Relaxed structures from a DFT study of the aqueous cleavage of the Hf-O bond of Hf(OH)3-OSi(OH)3 (a cluster model of a silicate of Hf) by HF; 3 further explicit waters

They can include metastable forms and fragments. Learned potentials proposed many of the starting structures.

The reactants' complex (1 F, 13 H, 1 Hf, 10 O and 1 Si atoms, singlet), relaxed in B3LYP-D4 in a continuum of water:
26
pbc="F F F"
O -2.402 -1.79 0.127
Si -0.926 -2.25 0.697
O -0.112 -3.157 -0.397
O -1.181 -3.282 1.949
O -0.071 -0.947 1.127
Hf 0.802 0.843 1.026
O 1.851 2.769 0.334
O -0.733 1.681 -0.435
O -0.235 1.86 2.406
F 0.495 -1.519 -2.326
O 1.676 0.144 -0.913
O -1.685 -0.188 -2.034
O 2.441 0.512 2.112
H -2.361 -1.191 -0.652
H 0.18 -2.635 -1.194
H -1.635 -2.945 2.735
H 1.491 3.248 -0.432
H -1.127 1.029 -1.091
H 2.816 2.758 0.221
H -1.476 2.163 -0.04
H 1.213 -0.545 -1.518
H 2.12 0.785 -1.487
H -0.872 -0.711 -2.297
H -2.165 0.022 -2.849
H -1.125 2.23 2.338
H 3.019 1.117 2.594

The products' complex (1 F, 13 H, 1 Hf, 10 O and 1 Si atoms, singlet), relaxed in B3LYP-D4 in a continuum of water:
26
pbc="F F F"
O 0.82 1.248 -2.203
Si 0.72 2.572 -1.201
O 1.389 3.9 -1.881
O 1.525 2.144 0.141
O -0.837 2.974 -0.955
Hf -1.364 -0.691 0.899
O -2.367 -0.645 2.632
O 0.236 0.41 1.61
O -2.205 0.868 -0.115
F -2.542 -2.105 0.073
O 1.999 -2.628 0.022
O -0.172 -2.538 1.645
O -0.015 -1.037 -0.938
H 0.402 1.307 -3.076
H 2.334 3.893 -2.094
H 1.073 1.467 0.741
H -3.166 -1.124 2.89
H 0.378 0.567 2.554
H -2.998 0.756 -0.659
H -1.415 2.219 -0.632
H 2.283 -3.443 -0.422
H 2.815 -2.204 0.334
H 0.673 -2.704 1.154
H -0.643 -3.386 1.676
H 0.79 -1.577 -0.754
H 0.288 -0.242 -1.442

An intermediate (1 F, 13 H, 1 Hf, 10 O and 1 Si atoms, singlet), relaxed in B3LYP-D4 in a continuum of water:
26
pbc="F F F"
O -0.947 1.866 1.934
Si -1.177 0.254 1.793
O -1.42 -0.218 3.352
O -2.545 -0.085 0.909
O 0.023 -0.499 1.052
Hf 1.531 -0.816 -0.287
O 0.049 -2.282 -1.259
O 2.577 0.84 0.286
O 2.429 -2.265 0.771
F 2.614 -1.149 -1.953
O 0.348 0.643 -1.684
O 0.736 2.766 0.008
O -2.049 -0.686 -1.689
H -0.367 2.292 1.253
H -1.72 -1.125 3.51
H -3.382 0.315 1.189
H 0.343 -2.77 -2.045
H 3.477 1.018 -0.022
H 3.193 -2.789 0.495
H 1.032 3.679 -0.123
H 0.315 1.537 -1.27
H -0.584 0.353 -1.822
H -0.817 -1.85 -1.497
H 1.55 2.215 0.169
H -2.397 -0.472 -0.789
H -2.811 -0.77 -2.281

An intermediate (1 F, 13 H, 1 Hf, 10 O and 1 Si atoms, singlet), relaxed in B3LYP-D4 in a continuum of water:
26
pbc="F F F"
O -1.833 -2.036 1.011
Si -1.642 -0.53 1.59
O -1.593 -0.717 3.213
O -2.79 0.542 1.185
O -0.216 0.09 0.974
Hf 0.316 1.635 -0.767
O -1.678 2.057 -0.632
O 2.443 0.797 -0.372
O 0.875 2.878 -2.211
F 0.87 2.826 0.762
O 1.814 -1.61 0.689
O -0.126 -2.457 -1.022
O 0.192 -0.018 -1.996
H -1.29 -2.279 0.213
H -1.686 0.073 3.768
H -2.508 1.181 0.46
H -2.211 2.245 -1.418
H 2.987 1.31 0.247
H 1.126 3.81 -2.154
H 0.562 -0.534 1.042
H 2.221 -2.18 1.359
H 2.43 -0.129 -0.021
H -0.238 -3.118 -1.72
H 1.296 -2.19 0.082
H -0.037 -1.564 -1.475
H 0.718 -0.081 -2.806
